Relaxed surfaces of AlTa2O6 (P42/mnm)

Miller indices refer to the conventional cell with roughly a = 4.7 Å, c = 9.1 Å. A slab's termination, or an adsorbate's site, needn't be the most stable one. Unless it was free, the lattice is the bulk crystal's, which may come from another functional.

A (110) slab (6 Al, 36 O and 12 Ta atoms, net moment 2 μB), relaxed in r2SCAN:
54
Lattice="6.5499 0 0 0 8.9798 0 0 0 24.2548" pbc="T T F"
O 0 0 7.522
O 0 3.01 7.59
O 0 5.97 7.59
O 2.061 1.447 8.64
O 4.489 1.447 8.64
O 1.921 4.49 8.597
O 4.629 4.49 8.597
O 2.061 7.533 8.64
O 4.489 7.533 8.64
Ta 0 1.532 8.663
Al 0 4.49 8.657
Ta 0 7.448 8.663
Al 3.275 0 8.85
Ta 3.275 3.059 9.021
Ta 3.275 5.921 9.021
O 0 3.044 10.127
O 0 5.936 10.127
O 0 0 10.158
O 3.275 0 10.628
O 3.275 3.061 10.87
O 3.275 5.919 10.87
Al 0 0 12.127
Ta 3.275 1.318 12.127
O 1.292 1.447 12.127
O 5.258 1.447 12.127
Ta 0 3.042 12.127
O 1.421 4.49 12.127
Al 3.275 4.49 12.127
O 5.129 4.49 12.127
Ta 0 5.938 12.127
O 1.292 7.532 12.127
O 5.258 7.532 12.127
Ta 3.275 7.662 12.127
O 3.275 3.061 13.385
O 3.275 5.919 13.385
O 3.275 0 13.627
O 0 0 14.097
O 0 3.044 14.128
O 0 5.936 14.128
Ta 3.275 3.059 15.234
Ta 3.275 5.921 15.234
Al 3.275 0 15.405
O 2.061 1.447 15.614
O 4.489 1.447 15.614
Ta 0 1.532 15.591
Al 0 4.49 15.598
Ta 0 7.448 15.591
O 2.061 7.533 15.614
O 4.489 7.533 15.614
O 1.921 4.49 15.658
O 4.629 4.49 15.658
O 0 0 16.733
O 0 3.01 16.664
O 0 5.97 16.664

A (110) slab with H added as an adsorbate (6 Al, 1 H, 36 O and 12 Ta atoms, net moment 2.3 μB), relaxed in r2SCAN with the first 33 atoms held:
55
Lattice="6.5499 0 0 0 8.9798 0 0 0 24.2548" pbc="T T F"
O 0 0 6.272
O 0 3.01 6.34
O 0 5.97 6.34
O 1.921 4.49 7.347
O 4.629 4.49 7.347
O 2.061 1.447 7.39
O 4.489 1.447 7.39
Ta 0 1.532 7.413
Al 0 4.49 7.407
Ta 0 7.448 7.413
O 2.061 7.533 7.39
O 4.489 7.533 7.39
Al 3.275 0 7.6
Ta 3.275 3.059 7.771
Ta 3.275 5.921 7.771
O 0 0 8.908
O 0 3.044 8.877
O 0 5.936 8.877
O 3.275 0 9.378
O 3.275 3.061 9.62
O 3.275 5.919 9.62
Al 0 0 10.877
Ta 3.275 1.318 10.877
O 1.292 1.447 10.877
O 5.258 1.447 10.877
Ta 0 3.042 10.877
O 1.421 4.49 10.877
Al 3.275 4.49 10.877
O 5.129 4.49 10.877
Ta 0 5.938 10.877
O 1.292 7.532 10.877
O 5.258 7.532 10.877
Ta 3.275 7.662 10.877
O 3.273 5.938 12.118
O 3.276 3.07 12.164
O 3.273 8.967 12.378
O 6.549 2.997 12.86
O 0 5.957 12.856
O 6.548 8.962 12.853
Ta 3.274 5.89 13.956
Al 3.272 8.896 14.147
Ta 3.271 2.886 14.155
O 1.928 4.518 14.178
O 4.619 4.522 14.174
Al 6.547 4.461 14.233
Ta 6.546 1.484 14.337
O 2.051 1.332 14.372
O 4.492 1.333 14.369
Ta 6.548 7.412 14.352
O 2.061 7.476 14.364
O 4.484 7.476 14.363
O 6.546 3.007 15.339
O 6.548 5.907 15.37
O 6.546 8.939 15.492
H 3.284 3.31 15.901

A (110) slab (6 Al, 36 O and 12 Ta atoms, net moment 2 μB), relaxed in HSE06+D4 with the first 33 atoms held:
54
Lattice="6.5499 0 0 0 8.9798 0 0 0 24.2548" pbc="T T F"
O 0 0 6.272
O 0 3.01 6.34
O 0 5.97 6.34
O 1.921 4.49 7.347
O 4.629 4.49 7.347
O 2.061 1.447 7.39
O 4.489 1.447 7.39
Ta 0 1.532 7.413
Al 0 4.49 7.407
Ta 0 7.448 7.413
O 2.061 7.533 7.39
O 4.489 7.533 7.39
Al 3.275 0 7.6
Ta 3.275 3.059 7.771
Ta 3.275 5.921 7.771
O 0 0 8.908
O 0 3.044 8.877
O 0 5.936 8.877
O 3.275 0 9.378
O 3.275 3.061 9.62
O 3.275 5.919 9.62
Al 0 0 10.877
Ta 3.275 1.318 10.877
O 1.292 1.447 10.877
O 5.258 1.447 10.877
Ta 0 3.042 10.877
O 1.421 4.49 10.877
Al 3.275 4.49 10.877
O 5.129 4.49 10.877
Ta 0 5.938 10.877
O 1.292 7.532 10.877
O 5.258 7.532 10.877
Ta 3.275 7.662 10.877
O 3.275 3.059 12.126
O 3.275 5.921 12.126
O 3.275 0 12.364
O 0 0 12.838
O 0 3.042 12.865
O 0 5.937 12.865
Ta 3.275 3.061 13.968
Ta 3.275 5.919 13.968
Al 3.275 0 14.131
Ta 0 1.532 14.315
O 2.061 1.453 14.338
O 4.489 1.453 14.338
Al 0 4.49 14.329
Ta 0 7.448 14.315
O 2.061 7.527 14.338
O 4.489 7.527 14.338
O 1.924 4.49 14.385
O 4.625 4.49 14.385
O 0 0 15.447
O 0 3.006 15.384
O 0 5.974 15.384

A (110) slab with H added as an adsorbate (6 Al, 1 H, 36 O and 12 Ta atoms, net moment 2.4 μB), relaxed in HSE06+D4 with the first 33 atoms held:
55
Lattice="6.5499 0 0 0 8.9798 0 0 0 24.2548" pbc="T T F"
O 0 0 6.272
O 0 3.01 6.34
O 0 5.97 6.34
O 1.921 4.49 7.347
O 4.629 4.49 7.347
O 2.061 1.447 7.39
O 4.489 1.447 7.39
Ta 0 1.532 7.413
Al 0 4.49 7.407
Ta 0 7.448 7.413
O 2.061 7.533 7.39
O 4.489 7.533 7.39
Al 3.275 0 7.6
Ta 3.275 3.059 7.771
Ta 3.275 5.921 7.771
O 0 0 8.908
O 0 3.044 8.877
O 0 5.936 8.877
O 3.275 0 9.378
O 3.275 3.061 9.62
O 3.275 5.919 9.62
Al 0 0 10.877
Ta 3.275 1.318 10.877
O 1.292 1.447 10.877
O 5.258 1.447 10.877
Ta 0 3.042 10.877
O 1.421 4.49 10.877
Al 3.275 4.49 10.877
O 5.129 4.49 10.877
Ta 0 5.938 10.877
O 1.292 7.532 10.877
O 5.258 7.532 10.877
Ta 3.275 7.662 10.877
O 3.276 3.065 12.146
O 3.274 5.942 12.106
O 3.274 8.969 12.362
O 0 2.997 12.842
O 0 5.961 12.838
O -0.001 8.961 12.841
Ta 3.275 5.887 13.94
Ta 3.271 2.897 14.135
O 4.621 4.526 14.148
Al 3.274 8.9 14.124
O 1.927 4.525 14.151
Al 6.549 4.463 14.214
O 2.053 1.338 14.34
O 4.494 1.338 14.339
Ta 6.547 1.486 14.311
Ta -0.001 7.417 14.324
O 2.064 7.474 14.333
O 4.485 7.474 14.332
O 6.548 3.005 15.307
O 6.548 5.915 15.337
O -0.001 8.94 15.458
H 3.283 3.325 15.88

A (110) slab with OH added as an adsorbate (6 Al, 1 H, 37 O and 12 Ta atoms, net moment 2.3 μB), relaxed in r2SCAN with the first 33 atoms held:
56
Lattice="6.5499 0 0 0 8.9798 0 0 0 24.2548" pbc="T T F"
O 0 0 6.272
O 0 3.01 6.34
O 0 5.97 6.34
O 1.921 4.49 7.347
O 4.629 4.49 7.347
O 2.061 1.447 7.39
O 4.489 1.447 7.39
Ta 0 1.532 7.413
Al 0 4.49 7.407
Ta 0 7.448 7.413
O 2.061 7.533 7.39
O 4.489 7.533 7.39
Al 3.275 0 7.6
Ta 3.275 3.059 7.771
Ta 3.275 5.921 7.771
O 0 0 8.908
O 0 3.044 8.877
O 0 5.936 8.877
O 3.275 0 9.378
O 3.275 3.061 9.62
O 3.275 5.919 9.62
Al 0 0 10.877
Ta 3.275 1.318 10.877
O 1.292 1.447 10.877
O 5.258 1.447 10.877
Ta 0 3.042 10.877
O 1.421 4.49 10.877
Al 3.275 4.49 10.877
O 5.129 4.49 10.877
Ta 0 5.938 10.877
O 1.292 7.532 10.877
O 5.258 7.532 10.877
Ta 3.275 7.662 10.877
O 3.297 3.038 12.104
O 3.258 5.938 12.209
O 3.304 0.008 12.364
O 0.001 0.018 12.841
O 6.535 3.004 12.855
O 6.538 5.943 12.857
Ta 3.284 3.028 13.941
Al 3.296 0.022 14.125
O 1.938 4.382 14.144
O 4.632 4.412 14.234
Al 0.019 4.472 14.226
Ta 3.316 6.01 14.224
Ta 0.006 1.521 14.343
O 2.079 1.46 14.345
Ta 0.042 7.456 14.309
O 2.053 7.629 14.27
O 4.53 7.606 14.34
O 4.5 1.453 14.372
O 0.06 5.935 15.339
O 0.029 3.03 15.369
O 0.025 8.977 15.481
O 3.055 5.815 16.096
H 2.25 5.672 16.601

A (110) slab with OH added as an adsorbate (6 Al, 1 H, 37 O and 12 Ta atoms, net moment 2.6 μB), relaxed in HSE06+D4 with the first 33 atoms held:
56
Lattice="6.5499 0 0 0 8.9798 0 0 0 24.2548" pbc="T T F"
O 0 0 6.272
O 0 3.01 6.34
O 0 5.97 6.34
O 1.921 4.49 7.347
O 4.629 4.49 7.347
O 2.061 1.447 7.39
O 4.489 1.447 7.39
Ta 0 1.532 7.413
Al 0 4.49 7.407
Ta 0 7.448 7.413
O 2.061 7.533 7.39
O 4.489 7.533 7.39
Al 3.275 0 7.6
Ta 3.275 3.059 7.771
Ta 3.275 5.921 7.771
O 0 0 8.908
O 0 3.044 8.877
O 0 5.936 8.877
O 3.275 0 9.378
O 3.275 3.061 9.62
O 3.275 5.919 9.62
Al 0 0 10.877
Ta 3.275 1.318 10.877
O 1.292 1.447 10.877
O 5.258 1.447 10.877
Ta 0 3.042 10.877
O 1.421 4.49 10.877
Al 3.275 4.49 10.877
O 5.129 4.49 10.877
Ta 0 5.938 10.877
O 1.292 7.532 10.877
O 5.258 7.532 10.877
Ta 3.275 7.662 10.877
O 3.294 3.035 12.091
O 3.26 5.941 12.18
O 3.3 0.008 12.348
O 0.002 0.019 12.829
O 6.538 3.001 12.835
O 6.538 5.945 12.836
Ta 3.288 3.038 13.925
Al 3.295 0.019 14.104
O 1.932 4.382 14.112
O 4.639 4.408 14.193
Al 0.017 4.473 14.203
Ta 3.308 6.001 14.198
O 2.051 7.625 14.245
Ta 0.01 1.52 14.317
O 2.079 1.466 14.316
O 4.499 1.461 14.338
Ta 0.035 7.458 14.284
O 4.53 7.607 14.303
O 0.028 3.028 15.336
O 0.055 5.937 15.304
O 0.023 -0.001 15.447
O 3.082 5.801 16.066
H 2.311 5.658 16.614

A (110) slab (6 Al, 36 O and 12 Ta atoms, net moment 2 μB), relaxed in RPBE:
54
Lattice="6.6565 0 0 0 9.0863 0 0 0 24.3857" pbc="T T F"
O 0 0 7.516
O 0 3.039 7.583
O 0 6.047 7.583
O 2.097 1.473 8.64
O 4.56 1.473 8.64
O 1.965 4.543 8.599
O 4.691 4.543 8.599
O 2.097 7.613 8.64
O 4.56 7.613 8.64
Ta 0 1.549 8.673
Al 0 4.543 8.656
Ta 0 7.538 8.673
Al 3.328 0 8.865
Ta 3.328 3.093 9.038
Ta 3.328 5.994 9.038
O 0 0 10.18
O 0 3.064 10.166
O 0 6.023 10.166
O 3.328 0 10.677
O 3.328 3.096 10.909
O 3.328 5.99 10.909
Al 0 0 12.193
Ta 3.328 1.331 12.193
O 1.32 1.47 12.193
O 5.337 1.47 12.193
Ta 0 3.08 12.193
O 1.436 4.543 12.193
Al 3.328 4.543 12.193
O 5.221 4.543 12.193
Ta 0 6.006 12.193
O 1.32 7.616 12.193
O 5.337 7.616 12.193
Ta 3.328 7.755 12.193
O 3.328 3.096 13.477
O 3.328 5.99 13.477
O 3.328 0 13.709
O 0 0 14.206
O 0 3.064 14.22
O 0 6.023 14.22
Ta 3.328 3.093 15.347
Ta 3.328 5.994 15.347
Al 3.328 0 15.521
Ta 0 1.549 15.713
O 2.097 1.473 15.745
O 4.56 1.473 15.745
Al 0 4.543 15.73
Ta 0 7.538 15.713
O 2.097 7.613 15.745
O 4.56 7.613 15.745
O 1.965 4.543 15.786
O 4.691 4.543 15.786
O 0 3.039 16.802
O 0 6.047 16.802
O 0 0 16.869

A (110) slab with H added as an adsorbate (6 Al, 1 H, 36 O and 12 Ta atoms, net moment 2.2 μB), relaxed in RPBE with the first 35 atoms held:
55
Lattice="6.6565 0 0 0 9.0863 0 0 0 24.3857" pbc="T T F"
O 0 0 6.266
O 0 3.039 6.333
O 0 6.047 6.333
O 1.965 4.543 7.349
O 4.691 4.543 7.349
Ta 0 1.549 7.423
O 2.097 1.473 7.39
O 4.56 1.473 7.39
Al 0 4.543 7.406
Ta 0 7.538 7.423
O 2.097 7.613 7.39
O 4.56 7.613 7.39
Al 3.328 0 7.615
Ta 3.328 3.093 7.788
Ta 3.328 5.994 7.788
O 0 0 8.93
O 0 3.064 8.916
O 0 6.023 8.916
O 3.328 0 9.427
O 3.328 3.096 9.659
O 3.328 5.99 9.659
Al 0 0 10.943
Ta 3.328 1.331 10.943
O 1.32 1.47 10.943
O 5.337 1.47 10.943
Ta 0 3.08 10.943
O 1.436 4.543 10.943
Al 3.328 4.543 10.943
O 5.221 4.543 10.943
Ta 0 6.006 10.943
O 1.32 7.616 10.943
O 5.337 7.616 10.943
Ta 3.328 7.755 10.943
O 3.328 3.096 12.227
O 3.328 5.99 12.227
O 3.328 9.07 12.458
O 0 3.024 12.955
O 0 6.04 12.95
O 0.001 9.069 12.961
Ta 3.328 5.951 14.081
Ta 3.331 2.912 14.263
O 1.972 4.563 14.317
O 4.686 4.564 14.318
Al 3.33 8.992 14.258
Al 0 4.501 14.364
O 2.092 1.354 14.49
O 4.567 1.353 14.49
Ta 0.002 1.488 14.456
Ta 0 7.491 14.474
O 2.1 7.554 14.498
O 4.559 7.553 14.497
O 0.001 3.023 15.477
O 0.001 5.974 15.509
O 0.001 9.038 15.628
H 3.327 3.3 16.028

A (110) slab with H added as an adsorbate (6 Al, 1 H, 36 O and 12 Ta atoms, net moment 2 μB), relaxed in RPBE with the first 35 atoms held:
55
Lattice="6.6565 0 0 0 9.0863 0 0 0 24.3857" pbc="T T F"
O 0 0 6.266
O 0 3.039 6.333
O 0 6.047 6.333
O 1.965 4.543 7.349
O 4.691 4.543 7.349
Ta 0 1.549 7.423
O 2.097 1.473 7.39
O 4.56 1.473 7.39
Al 0 4.543 7.406
Ta 0 7.538 7.423
O 2.097 7.613 7.39
O 4.56 7.613 7.39
Al 3.328 0 7.615
Ta 3.328 3.093 7.788
Ta 3.328 5.994 7.788
O 0 0 8.93
O 0 3.064 8.916
O 0 6.023 8.916
O 3.328 0 9.427
O 3.328 3.096 9.659
O 3.328 5.99 9.659
Al 0 0 10.943
Ta 3.328 1.331 10.943
O 1.32 1.47 10.943
O 5.337 1.47 10.943
Ta 0 3.08 10.943
O 1.436 4.543 10.943
Al 3.328 4.543 10.943
O 5.221 4.543 10.943
Ta 0 6.006 10.943
O 1.32 7.616 10.943
O 5.337 7.616 10.943
Ta 3.328 7.755 10.943
O 3.328 3.096 12.227
O 3.328 5.99 12.227
O 3.328 0 12.494
O 0 0 12.948
O 0 3.101 12.956
O 0 5.985 12.956
Ta 3.328 3.033 14.083
Ta 3.328 6.053 14.083
O 2.053 1.571 14.386
O 4.603 1.571 14.386
Al 0 4.543 14.405
O 2.053 7.516 14.386
O 4.603 7.516 14.386
Al 3.328 0 14.47
Ta 0 1.554 14.45
O 2.03 4.543 14.495
O 4.627 4.543 14.495
Ta 0 7.533 14.45
O 0 3.064 15.512
O 0 6.022 15.512
O 0 0 15.595
H 3.328 0 16.073

A (110) slab with H added as an adsorbate (6 Al, 1 H, 36 O and 12 Ta atoms, net moment 1.1 μB), relaxed in RPBE with the first 35 atoms held:
55
Lattice="6.6565 0 0 0 9.0863 0 0 0 24.3857" pbc="T T F"
O 0 0 6.266
O 0 3.039 6.333
O 0 6.047 6.333
O 1.965 4.543 7.349
O 4.691 4.543 7.349
Ta 0 1.549 7.423
O 2.097 1.473 7.39
O 4.56 1.473 7.39
Al 0 4.543 7.406
Ta 0 7.538 7.423
O 2.097 7.613 7.39
O 4.56 7.613 7.39
Al 3.328 0 7.615
Ta 3.328 3.093 7.788
Ta 3.328 5.994 7.788
O 0 0 8.93
O 0 3.064 8.916
O 0 6.023 8.916
O 3.328 0 9.427
O 3.328 3.096 9.659
O 3.328 5.99 9.659
Al 0 0 10.943
Ta 3.328 1.331 10.943
O 1.32 1.47 10.943
O 5.337 1.47 10.943
Ta 0 3.08 10.943
O 1.436 4.543 10.943
Al 3.328 4.543 10.943
O 5.221 4.543 10.943
Ta 0 6.006 10.943
O 1.32 7.616 10.943
O 5.337 7.616 10.943
Ta 3.328 7.755 10.943
O 3.328 3.096 12.227
O 3.328 5.99 12.227
O 3.327 0.006 12.476
O 0.012 9.035 12.943
O 0.011 3.067 13.053
O 6.654 6.027 13.078
Ta 3.334 3.165 14.096
Ta 3.337 5.971 14.092
Al 3.332 0.03 14.282
Ta 6.655 7.709 14.317
O 2.082 1.504 14.527
O 4.588 1.507 14.521
Al 0.004 4.599 14.461
O 2.079 7.63 14.532
O 4.594 7.637 14.502
Ta 0.008 1.705 14.57
O 1.933 4.582 14.6
O 4.744 4.575 14.565
O 0.006 0.037 15.615
O 0.009 3.133 15.695
O 6.628 6.075 15.683
H 0.535 6.034 16.466
